Relaxed structures: Pnma NaMgF3(010) on R-3 La4Ti3O12(10-14)

2 cells of NaMgF3(010) on 1 of La4Ti3O12(10-14), with [100] along [1-210]; the film is strained by +2.5% and +2.0% in the plane and −1.1% along its normal. The learned potential PET-MAD placed the film on the substrate, for up to three pairs of terminations. DFT then relaxed up to 6 Å on each side of the interface, with the rest of the substrate held and the rest of the film rigid, and the same atoms of each slab alone.

The interface (60 F, 20 La, 20 Mg, 20 Na, 60 O and 15 Ti atoms), relaxed in r2SCAN+rVV10:
195
Lattice="5.5496 0 0 0 10.8004 0 0 0 51.84" pbc="T T F"
O 0.248 5.388 6.609
O 3.499 6.895 6.889
La 2.281 4.884 7.279
Ti 5.168 6.651 7.762
O 5.436 8.558 8.161
O 1.618 10.687 8.177
La 2.636 8.349 8.495
O 1.364 3.321 8.837
O 1.369 6.355 8.773
Ti 0.116 10.243 9.103
O 3.977 3.528 9.183
O 4.219 6.295 9.304
O 5.262 1.197 9.748
La 2.8 1.381 9.672
Ti 0.018 3.215 10.038
O 3.785 9.83 9.977
O 1.006 9.719 10.58
La 2.8 4.988 10.818
O 2.484 7.594 10.923
O 0.377 4.798 11.03
La 0.034 7.266 11.078
O 1.51 2.439 11.399
Ti 2.813 9.216 11.714
O 4.236 2.857 11.781
O 3.073 0.432 12.222
La 5.547 0.335 12.331
O 4.01 6.045 12.643
O 4.377 8.87 12.596
Ti 2.775 2.246 12.875
O 1.539 9.247 13.106
O 1.173 6.421 13.154
O 2.454 4.064 13.522
La 0 4.16 13.454
O 1.229 1.687 13.936
Ti 2.775 6.063 14.042
O 4.001 2.016 14.383
La 0 7.913 14.668
O 5.183 10.452 14.742
O 3.141 7.691 14.877
La 2.775 10.23 14.95
O 4.324 5.327 15.236
Ti 0 1.28 15.576
O 1.546 5.656 15.682
O 0.32 3.279 16.096
La 2.775 3.184 16.164
O 1.602 0.922 16.464
O 1.236 8.897 16.512
Ti 0 5.097 16.744
O 4.314 1.298 16.975
O 3.948 9.273 17.023
La 2.775 7.011 17.323
O 5.229 6.916 17.391
O 4.004 4.538 17.805
Ti 0 8.914 17.91
O 1.226 4.868 18.251
La 2.775 10.764 18.537
O 2.409 2.503 18.61
O 0.366 10.543 18.745
La 0 2.282 18.819
O 1.549 8.179 19.104
Ti 2.775 4.132 19.445
O 4.321 8.508 19.551
La 0 6.035 20.033
O 3.095 6.13 19.965
O 4.377 3.773 20.333
O 4.01 0.948 20.381
Ti 2.775 7.949 20.612
O 1.538 4.157 20.826
O 1.155 1.302 20.947
La 0.005 9.832 21.155
O 2.471 9.763 21.281
O 1.327 7.341 21.715
Ti 2.748 0.973 21.791
O 4.061 7.781 22.068
La 5.504 2.896 22.383
O 5.169 5.41 22.457
O 3.069 2.582 22.576
La 2.779 5.201 22.675
O 4.491 0.391 22.92
Ti 5.542 6.999 23.433
O 1.768 0.374 23.591
O 0.312 9.003 23.735
La 2.783 8.855 23.8
O 1.271 3.923 24.116
O 1.58 6.679 24.331
Ti 5.448 10.762 24.386
O 4.165 6.924 24.587
O 4.08 3.867 24.685
La 2.899 1.86 25.119
O 0.058 1.704 25.238
O 4.014 10.301 25.418
Ti 0.226 3.66 25.571
La 2.999 5.564 26.207
O 1.928 3.447 26.566
O 5.297 5.073 26.606
F 3.912 1.799 27.754
F 3.975 7.219 27.931
F 1.433 6.791 27.977
F 1.22 1.3 28.155
Mg 5.11 0.332 28.313
Mg 2.3 2.929 28.415
Mg 5.332 5.702 28.435
Mg 2.431 8.38 28.476
F 0.825 9.508 28.588
F 3.573 4.59 28.69
F 3.619 9.899 28.703
F 0.876 4.173 29.076
Na 2.11 0.244 30.16
F 5.251 0.786 30.232
Na 4.937 8.559 30.225
F 2.671 2.446 30.276
Na 4.919 3.069 30.319
Na 2.206 5.62 30.297
F 5.381 6.343 30.275
F 2.608 7.874 30.302
F 0.807 9.536 31.739
F 0.82 4.142 31.823
F 3.612 4.598 31.755
F 3.564 10.01 31.76
Mg 5.186 0.318 32.138
Mg 2.435 3.013 32.149
Mg 5.217 5.738 32.151
Mg 2.432 8.428 32.166
F 1.26 1.43 32.491
F 4.053 1.912 32.548
F 1.28 6.843 32.545
F 4.045 7.31 32.548
Na 2.723 0.396 34.029
Na 5.493 2.959 34.03
F 2.257 3.556 34.03
F 5.022 5.2 34.03
Na 2.723 5.796 34.029
Na 5.493 8.359 34.03
F 2.257 8.957 34.03
F 5.022 10.6 34.03
F 1.283 1.422 35.522
F 4.058 1.928 35.528
F 1.283 6.822 35.522
F 4.058 7.328 35.528
Mg 5.199 0.323 35.897
Mg 2.424 3.025 35.897
Mg 5.199 5.724 35.897
Mg 2.424 8.425 35.897
F 0.791 4.121 36.267
F 3.566 4.627 36.271
F 0.791 9.521 36.267
F 3.566 10.027 36.271
Na 2.127 0.253 37.765
F 5.378 0.848 37.764
F 2.59 2.495 37.764
Na 4.909 3.089 37.764
Na 2.127 5.653 37.765
F 5.378 6.248 37.764
F 2.59 7.895 37.764
Na 4.909 8.49 37.764
F 0.791 4.121 39.262
F 3.567 4.627 39.258
F 0.791 9.521 39.262
F 3.567 10.028 39.258
Mg 5.201 0.325 39.632
Mg 2.426 3.026 39.632
Mg 5.201 5.725 39.632
Mg 2.426 8.426 39.632
F 1.283 1.422 40.006
F 4.059 1.928 40.001
F 1.283 6.823 40.006
F 4.059 7.329 40.001
Na 2.725 0.397 41.49
Na 5.498 2.956 41.485
F 2.252 3.553 41.512
F 5.026 5.201 41.513
Na 2.725 5.797 41.49
Na 5.498 8.356 41.485
F 2.252 8.953 41.512
F 5.026 10.601 41.513
F 1.29 1.418 43.009
F 4.065 1.935 43.006
F 1.29 6.818 43.009
F 4.065 7.335 43.006
Mg 5.191 0.313 43.402
Mg 2.416 3.041 43.401
Mg 5.191 5.713 43.402
Mg 2.416 8.441 43.401
F 0.779 4.107 43.765
F 3.552 4.646 43.764
F 0.779 9.508 43.765
F 3.552 10.047 43.764
Na 2.086 0.43 45.067
Na 4.862 2.926 45.065
Na 2.086 5.83 45.067
Na 4.862 8.326 45.065
F 5.407 0.784 45.265
F 2.632 2.571 45.265
F 5.407 6.185 45.265
F 2.632 7.972 45.265

The strained slab of Pnma NaMgF3(010) alone (60 F, 20 Mg and 20 Na atoms), relaxed in r2SCAN+rVV10:
100
Lattice="5.5496 0 0 0 10.8004 0 0 0 30.72" pbc="T T F"
F 1.167 1.549 6.74
F 3.943 1.823 6.739
F 1.166 6.95 6.737
F 3.943 7.222 6.739
Mg 5.195 0.412 7.151
Mg 2.421 2.959 7.151
Mg 5.195 5.812 7.151
Mg 2.421 8.358 7.151
F 0.939 4.278 7.369
F 3.714 4.492 7.369
F 0.938 9.678 7.369
F 3.714 9.893 7.368
Na 2.21 0.24 8.899
Na 4.984 3.13 8.903
Na 2.209 5.64 8.903
Na 4.985 8.53 8.901
F 5.363 0.865 9.015
F 2.587 2.505 9.015
F 5.363 6.265 9.015
F 2.586 7.904 9.015
F 0.824 4.149 10.475
F 3.6 4.619 10.472
F 0.823 9.549 10.475
F 3.599 10.02 10.472
Mg 5.219 0.335 10.888
Mg 2.445 3.033 10.889
Mg 5.219 5.736 10.889
Mg 2.444 8.434 10.888
F 1.277 1.453 11.277
F 4.053 1.916 11.275
F 1.278 6.853 11.276
F 4.053 7.316 11.275
Na 2.731 0.403 12.763
Na 5.5 2.965 12.763
F 2.265 3.563 12.763
F 5.03 5.207 12.763
Na 2.731 5.803 12.763
Na 5.5 8.366 12.763
F 2.265 8.963 12.763
F 5.03 10.607 12.763
F 1.29 1.429 14.255
F 4.066 1.934 14.261
F 1.29 6.829 14.255
F 4.066 7.335 14.261
Mg 5.207 0.33 14.63
Mg 2.432 3.031 14.63
Mg 5.207 5.73 14.63
Mg 2.432 8.432 14.63
F 0.798 4.128 15
F 3.574 4.634 15.005
F 0.798 9.528 15
F 3.574 10.034 15.005
Na 2.135 0.26 16.498
F 5.385 0.855 16.498
F 2.598 2.502 16.498
Na 4.916 3.096 16.497
Na 2.135 5.66 16.498
F 5.385 6.255 16.498
F 2.598 7.902 16.498
Na 4.916 8.496 16.497
F 0.798 4.128 17.995
F 3.575 4.634 17.991
F 0.798 9.528 17.995
F 3.575 10.034 17.991
Mg 5.208 0.331 18.366
Mg 2.433 3.032 18.365
Mg 5.208 5.732 18.366
Mg 2.433 8.432 18.365
F 1.291 1.429 18.74
F 4.067 1.935 18.735
F 1.291 6.829 18.74
F 4.067 7.335 18.735
Na 2.733 0.404 20.224
Na 5.506 2.962 20.219
F 2.26 3.56 20.245
F 5.034 5.208 20.247
Na 2.733 5.804 20.224
Na 5.506 8.363 20.219
F 2.26 8.96 20.245
F 5.034 10.608 20.247
F 1.298 1.425 21.742
F 4.072 1.942 21.74
F 1.298 6.825 21.742
F 4.072 7.342 21.74
Mg 5.199 0.32 22.135
Mg 2.424 3.047 22.134
Mg 5.199 5.72 22.135
Mg 2.424 8.448 22.134
F 0.786 4.114 22.498
F 3.56 4.653 22.498
F 0.786 9.514 22.498
F 3.56 10.053 22.498
Na 2.094 0.437 23.801
Na 4.87 2.933 23.798
Na 2.094 5.837 23.801
Na 4.87 8.333 23.798
F 5.415 0.791 23.999
F 2.64 2.578 23.999
F 5.415 6.191 23.999
F 2.64 7.979 23.999

The interface (60 F, 20 La, 20 Mg, 20 Na, 60 O and 15 Ti atoms), relaxed in r2SCAN+rVV10:
195
Lattice="5.5496 0 0 0 10.8004 0 0 0 51.84" pbc="T T F"
O 5.124 5.248 6.701
La 5.199 3.057 7.196
O 4.414 0.734 7.729
O 5.278 8.518 7.848
Ti 5.392 6.598 7.888
O 1.58 10.659 8.023
La 2.609 8.466 8.554
O 1.194 3.181 8.728
Ti 5.471 10.429 8.727
O 1.391 6.423 8.758
O 4.096 3.354 9.145
O 4.173 6.457 9.194
La 2.748 1.23 9.58
O 0.038 1.12 10.029
O 3.855 9.797 9.962
Ti 0.077 3.112 10.304
O 1.105 9.56 10.41
La 2.774 5.04 10.537
O 0.352 4.849 10.935
O 2.547 7.534 10.921
La 0.008 7.34 11.123
O 1.744 2.701 11.311
Ti 2.744 9.196 11.652
O 4.412 2.777 11.814
O 2.99 0.451 12.111
La 5.545 0.202 12.248
O 4.01 6.045 12.62
O 4.377 8.87 12.573
Ti 2.775 2.246 12.852
O 1.173 6.421 13.131
O 1.539 9.247 13.084
La 0 4.16 13.431
O 2.454 4.064 13.499
O 1.229 1.687 13.913
Ti 2.775 6.063 14.019
O 4.001 2.016 14.36
La 0 7.913 14.645
O 5.183 10.452 14.719
O 3.141 7.691 14.854
La 2.775 10.23 14.927
O 4.324 5.327 15.213
Ti 0 1.28 15.554
O 1.546 5.656 15.659
La 2.775 3.184 16.141
O 0.32 3.279 16.073
O 1.602 0.922 16.442
O 1.236 8.897 16.489
Ti 0 5.097 16.721
O 4.314 1.298 16.952
O 3.948 9.273 17
La 2.775 7.011 17.3
O 5.229 6.916 17.368
O 4.004 4.538 17.782
Ti 0 8.914 17.888
O 1.226 4.868 18.228
La 2.775 10.764 18.514
O 2.409 2.503 18.588
O 0.366 10.543 18.722
La 0 2.282 18.796
O 1.549 8.179 19.081
Ti 2.775 4.132 19.422
O 4.321 8.508 19.528
O 3.095 6.13 19.942
La 0 6.035 20.01
O 4.377 3.773 20.31
O 4.01 0.948 20.358
Ti 2.775 7.949 20.589
O 1.561 4.177 20.839
O 1.195 1.28 20.885
La 0.004 9.92 21.209
O 2.518 9.754 21.32
O 1.181 7.408 21.619
Ti 2.823 0.97 21.787
O 3.92 7.633 22.113
La 0.001 2.793 22.288
O 5.184 5.346 22.523
O 3.093 2.633 22.563
La 2.774 5.129 22.916
O 4.373 0.446 22.992
Ti 5.483 7.054 23.181
O 1.627 0.485 23.513
O 0.183 9.062 23.564
La 2.784 9.004 23.821
O 1.259 3.607 24.176
O 1.566 6.827 24.205
O 4.414 7.026 24.721
Ti 0.018 10.589 24.735
O 4.067 3.914 24.812
La 2.891 1.777 24.916
O 3.9 10.344 25.413
O 5.529 1.675 25.524
Ti 0.082 3.567 25.555
O 1.093 9.73 25.995
La 0.566 7.163 26.239
O 0.897 4.93 26.504
F 2.461 2.692 27.588
F 5.156 3.145 27.844
F 2.19 8.056 27.975
F 4.976 8.53 28.014
Mg 1.156 9.853 28.025
Mg 3.991 1.66 28.289
Mg 1.264 4.242 28.259
F 2.721 0.161 28.543
F 5.476 0.484 28.616
Mg 3.769 7.104 28.561
F 5.364 6.003 28.721
F 2.674 5.519 28.783
Na 1.408 1.47 30.104
F 3.702 2.211 30.133
F 0.988 3.758 30.131
F 0.984 9.338 30.095
Na 4.199 9.903 30.056
Na 4.209 4.43 30.174
Na 1.269 7.09 30.202
F 3.611 7.732 30.305
F 2.74 0.091 31.645
F 5.471 5.941 31.643
F 5.502 0.577 31.656
F 2.717 5.49 31.672
Mg 3.879 1.677 32.038
Mg 1.115 4.36 32.027
Mg 1.11 9.781 32.019
Mg 3.852 7.083 32.093
F 2.271 2.787 32.435
F 5.03 3.273 32.397
F 5.057 8.65 32.423
F 2.233 8.19 32.476
F 4.058 1.147 33.925
Na 0.807 1.743 33.924
Na 3.587 4.306 33.924
F 1.273 4.904 33.924
F 4.058 6.547 33.925
Na 0.807 7.143 33.924
Na 3.587 9.706 33.924
F 1.273 10.304 33.924
F 2.248 2.77 35.417
F 5.022 3.275 35.422
F 2.248 8.17 35.417
F 5.022 8.675 35.422
Mg 3.881 1.671 35.791
Mg 1.106 4.372 35.792
Mg 3.881 7.071 35.791
Mg 1.106 9.773 35.792
F 2.74 0.069 36.161
F 5.514 0.574 36.166
F 2.74 5.469 36.161
F 5.514 5.974 36.166
Na 1.403 1.601 37.66
F 3.702 2.196 37.659
F 0.94 3.843 37.659
Na 4.171 4.437 37.658
Na 1.403 7.001 37.66
F 3.702 7.596 37.659
F 0.94 9.243 37.659
Na 4.171 9.837 37.658
F 2.74 0.069 39.157
F 5.513 0.575 39.153
F 2.74 5.469 39.157
F 5.513 5.975 39.153
Mg 3.879 1.672 39.527
Mg 1.104 4.373 39.526
Mg 3.879 7.072 39.527
Mg 1.104 9.773 39.526
F 2.247 2.77 39.901
F 5.021 3.276 39.896
F 2.247 8.17 39.901
F 5.021 8.676 39.896
F 4.053 1.149 41.408
Na 0.805 1.745 41.385
Na 3.582 4.303 41.38
F 1.278 4.901 41.407
F 4.053 6.549 41.408
Na 0.805 7.145 41.385
Na 3.582 9.703 41.38
F 1.278 10.301 41.407
F 2.24 2.766 42.903
F 5.015 3.283 42.901
F 2.24 8.166 42.903
F 5.015 8.683 42.901
Mg 3.888 1.661 43.297
Mg 1.114 4.388 43.295
Mg 3.888 7.061 43.297
Mg 1.114 9.788 43.295
F 2.752 0.055 43.66
F 5.527 0.594 43.659
F 2.752 5.455 43.66
F 5.527 5.994 43.659
Na 1.444 1.777 44.962
Na 4.218 4.274 44.959
Na 1.444 7.178 44.962
Na 4.218 9.674 44.959
F 3.673 2.132 45.16
F 0.898 3.919 45.16
F 3.673 7.532 45.16
F 0.898 9.319 45.16

The interface (60 F, 20 La, 20 Mg, 20 Na, 60 O and 15 Ti atoms), relaxed in r2SCAN+rVV10:
195
Lattice="5.5496 0 0 0 10.8004 0 0 0 51.84" pbc="T T F"
O 5.124 5.248 6.751
La 5.199 3.057 7.246
O 4.414 0.734 7.779
Ti 5.392 6.598 7.937
O 5.278 8.518 7.898
O 1.58 10.659 8.072
La 2.609 8.466 8.603
O 1.194 3.181 8.778
O 1.391 6.423 8.807
Ti 5.471 10.429 8.777
O 4.096 3.354 9.194
O 4.173 6.457 9.244
La 2.748 1.23 9.63
O 3.855 9.797 10.012
O 0.038 1.12 10.078
Ti 0.077 3.112 10.353
O 1.105 9.56 10.46
La 2.774 5.04 10.586
O 0.352 4.849 10.985
O 2.547 7.534 10.971
La 0.008 7.34 11.173
O 1.744 2.701 11.361
Ti 2.744 9.196 11.701
O 4.412 2.777 11.863
O 2.99 0.451 12.161
La 5.545 0.202 12.298
O 4.377 8.87 12.622
O 4.01 6.045 12.67
Ti 2.775 2.246 12.901
O 1.539 9.247 13.133
O 1.173 6.421 13.18
O 2.454 4.064 13.549
La 0 4.16 13.481
O 1.229 1.687 13.963
Ti 2.775 6.063 14.068
O 4.001 2.016 14.409
La 0 7.913 14.695
O 5.183 10.452 14.768
O 3.141 7.691 14.903
La 2.775 10.23 14.977
O 4.324 5.327 15.262
Ti 0 1.28 15.603
O 1.546 5.656 15.709
O 0.32 3.279 16.122
La 2.775 3.184 16.19
O 1.602 0.922 16.491
O 1.236 8.897 16.538
Ti 0 5.097 16.77
O 4.314 1.298 17.002
O 3.948 9.273 17.049
La 2.775 7.011 17.35
O 5.229 6.916 17.418
O 4.004 4.538 17.831
Ti 0 8.914 17.937
O 1.226 4.868 18.278
O 2.409 2.503 18.637
La 2.775 10.764 18.563
La 0 2.282 18.845
O 0.366 10.543 18.772
O 1.549 8.179 19.131
Ti 2.775 4.132 19.472
O 4.321 8.508 19.577
O 3.095 6.13 19.991
La 0 6.035 20.059
O 4.01 0.948 20.407
O 4.377 3.773 20.36
Ti 2.775 7.949 20.639
O 1.19 1.353 20.929
O 1.57 4.183 20.917
La 5.534 9.911 21.233
O 2.459 9.767 21.338
O 1.274 7.292 21.698
Ti 2.788 1.036 21.831
O 4.029 7.688 22.06
La 0.039 2.83 22.471
O 5.165 5.295 22.6
O 3.147 2.663 22.694
La 2.752 5.171 22.929
O 4.26 0.302 23.079
Ti 5.514 7.021 23.22
O 1.532 0.659 23.448
O 0.298 9.012 23.588
La 2.806 9.022 23.796
O 1.505 6.798 24.325
O 1.215 3.729 24.536
O 4.226 7.062 24.59
Ti 0.017 10.78 24.631
La 2.791 1.813 25.124
O 3.847 4.058 25.085
O 5.268 1.692 25.374
O 4.184 9.919 25.57
Ti 5.457 3.933 25.844
O 1.36 10.09 25.778
La 0.222 7.98 26.059
Na 2.687 5.715 26.225
O 0.221 5.526 26.556
F 2.429 1.43 27.565
Na 2.872 9.706 27.58
Na 0.107 0.924 27.71
F 5.268 3.154 27.665
F 2.144 7.298 27.814
F 4.821 8.511 28.092
Na 5.541 6.467 28.579
F 1.298 10.318 29.214
F 4.107 10.794 29.249
F 3.976 5.314 29.321
F 1.252 4.993 29.466
Mg 2.498 1.138 29.599
Mg 5.225 3.756 29.614
Mg 2.493 6.545 29.747
Mg 5.228 9.259 29.828
F 0.883 2.203 29.969
F 3.694 2.617 30.05
F 0.889 7.686 30.22
F 3.7 8.03 30.293
F 2.639 0.614 31.543
Na 2.206 3.743 31.469
Na 4.955 1.288 31.588
F 5.368 4.266 31.561
F 2.651 5.971 31.622
Na 2.203 9.184 31.641
F 5.445 9.856 31.629
Na 4.961 6.519 31.723
F 0.839 2.229 33.101
F 3.613 2.735 33.107
F 0.839 7.629 33.101
F 3.613 8.135 33.107
Mg 2.472 1.131 33.476
Mg 5.247 3.832 33.476
Mg 2.472 6.531 33.476
Mg 5.247 9.232 33.476
F 1.331 4.928 33.846
F 1.331 10.329 33.846
F 4.105 0.034 33.85
F 4.105 5.434 33.85
Na 5.544 1.06 35.344
F 2.293 1.655 35.343
F 5.081 3.302 35.344
Na 2.762 3.897 35.343
Na 5.544 6.461 35.344
F 2.293 7.055 35.343
F 5.081 8.702 35.344
Na 2.762 9.297 35.343
F 4.104 0.034 36.837
F 1.331 4.928 36.841
F 4.104 5.434 36.837
F 1.331 10.329 36.841
Mg 2.47 1.132 37.211
Mg 5.245 3.833 37.211
Mg 2.47 6.532 37.211
Mg 5.245 9.233 37.211
F 0.838 2.23 37.586
F 3.612 2.736 37.58
F 0.838 7.63 37.586
F 3.612 8.136 37.58
F 2.649 0.607 39.078
Na 4.948 1.203 39.078
Na 2.179 3.766 39.078
F 5.414 4.364 39.078
F 2.649 6.007 39.078
Na 4.948 6.603 39.078
Na 2.179 9.166 39.078
F 5.414 9.764 39.078
F 0.851 2.25 40.567
F 3.627 2.72 40.567
F 0.851 7.65 40.567
F 3.627 8.12 40.567
Mg 2.462 1.134 40.952
Mg 5.237 3.835 40.951
Mg 2.462 6.535 40.952
Mg 5.237 9.235 40.951
F 4.082 0.019 41.362
F 1.306 4.949 41.358
F 4.082 5.419 41.362
F 1.306 10.35 41.358
F 2.315 1.66 42.826
F 5.091 3.311 42.825
F 2.315 7.06 42.826
F 5.091 8.711 42.825
Na 5.489 1.046 42.926
Na 2.714 3.928 42.925
Na 5.489 6.446 42.926
Na 2.714 9.328 42.925
F 1.193 5.08 44.481
F 3.967 5.293 44.484
F 1.193 10.48 44.481
F 3.967 10.694 44.484
Mg 2.487 1.211 44.691
Mg 5.261 3.762 44.69
Mg 2.487 6.611 44.691
Mg 5.261 9.162 44.69
F 0.966 2.35 45.11
F 3.739 2.624 45.109
F 0.966 7.75 45.11
F 3.739 8.024 45.109

The strained slab of Pnma NaMgF3(010) alone (60 F, 20 Mg and 20 Na atoms), relaxed in r2SCAN+rVV10:
100
Lattice="5.5496 0 0 0 10.8004 0 0 0 30.72" pbc="T T F"
F 2.296 1.628 6.727
F 5.07 3.41 6.727
F 2.294 7.033 6.726
F 5.07 8.815 6.726
Na 0.072 1.275 6.914
Na 2.846 3.764 6.915
Na 0.07 6.679 6.914
Na 2.845 9.168 6.915
F 4.172 0.103 8.241
F 1.396 4.941 8.238
F 4.17 5.502 8.236
F 1.397 10.34 8.242
Mg 2.519 1.16 8.587
Mg 5.293 3.883 8.586
Mg 2.518 6.56 8.585
Mg 5.293 9.283 8.587
F 0.867 2.259 8.982
F 3.642 2.785 8.983
F 0.866 7.658 8.982
F 3.642 8.184 8.982
F 2.688 0.65 10.48
Na 4.99 1.237 10.495
Na 2.215 3.806 10.497
F 5.46 4.394 10.479
F 2.688 6.051 10.479
Na 4.99 6.639 10.498
Na 2.215 9.205 10.496
F 5.46 9.793 10.48
F 0.878 2.27 11.986
F 3.652 2.776 11.992
F 0.878 7.67 11.986
F 3.652 8.176 11.992
Mg 2.511 1.171 12.361
Mg 5.286 3.873 12.361
Mg 2.511 6.572 12.361
Mg 5.286 9.273 12.361
F 4.144 0.075 12.735
F 1.37 4.969 12.731
F 4.144 5.475 12.735
F 1.37 10.369 12.731
Na 0.034 1.101 14.229
F 2.333 1.696 14.228
F 5.12 3.343 14.229
Na 2.801 3.938 14.228
Na 0.034 6.502 14.229
F 2.333 7.096 14.228
F 5.12 8.743 14.229
Na 2.801 9.338 14.228
F 4.143 0.075 15.722
F 1.37 4.969 15.726
F 4.143 5.475 15.722
F 1.37 10.369 15.726
Mg 2.509 1.173 16.096
Mg 5.284 3.874 16.096
Mg 2.509 6.573 16.096
Mg 5.284 9.274 16.096
F 0.877 2.271 16.47
F 3.651 2.776 16.465
F 0.877 7.671 16.47
F 3.651 8.177 16.465
F 2.688 0.648 17.963
Na 4.987 1.244 17.963
Na 2.218 3.807 17.963
F 5.453 4.404 17.963
F 2.688 6.048 17.963
Na 4.987 6.644 17.963
Na 2.218 9.207 17.963
F 5.453 9.805 17.963
F 0.89 2.291 19.452
F 3.666 2.76 19.452
F 0.89 7.691 19.452
F 3.666 8.161 19.452
Mg 2.501 1.175 19.837
Mg 5.276 3.876 19.836
Mg 2.501 6.575 19.837
Mg 5.276 9.276 19.836
F 4.121 0.06 20.247
F 1.345 4.99 20.243
F 4.121 5.46 20.247
F 1.345 10.39 20.243
F 2.354 1.701 21.711
F 5.13 3.352 21.71
F 2.354 7.101 21.711
F 5.13 8.752 21.71
Na 5.528 1.087 21.811
Na 2.753 3.969 21.81
Na 5.528 6.487 21.811
Na 2.753 9.369 21.81
F 1.232 5.121 23.366
F 4.006 5.334 23.369
F 1.232 10.521 23.366
F 4.006 10.734 23.369
Mg 2.526 1.252 23.576
Mg 5.3 3.803 23.575
Mg 2.526 6.652 23.576
Mg 5.3 9.203 23.575
F 1.005 2.391 23.995
F 3.778 2.664 23.994
F 1.005 7.791 23.995
F 3.778 8.065 23.994
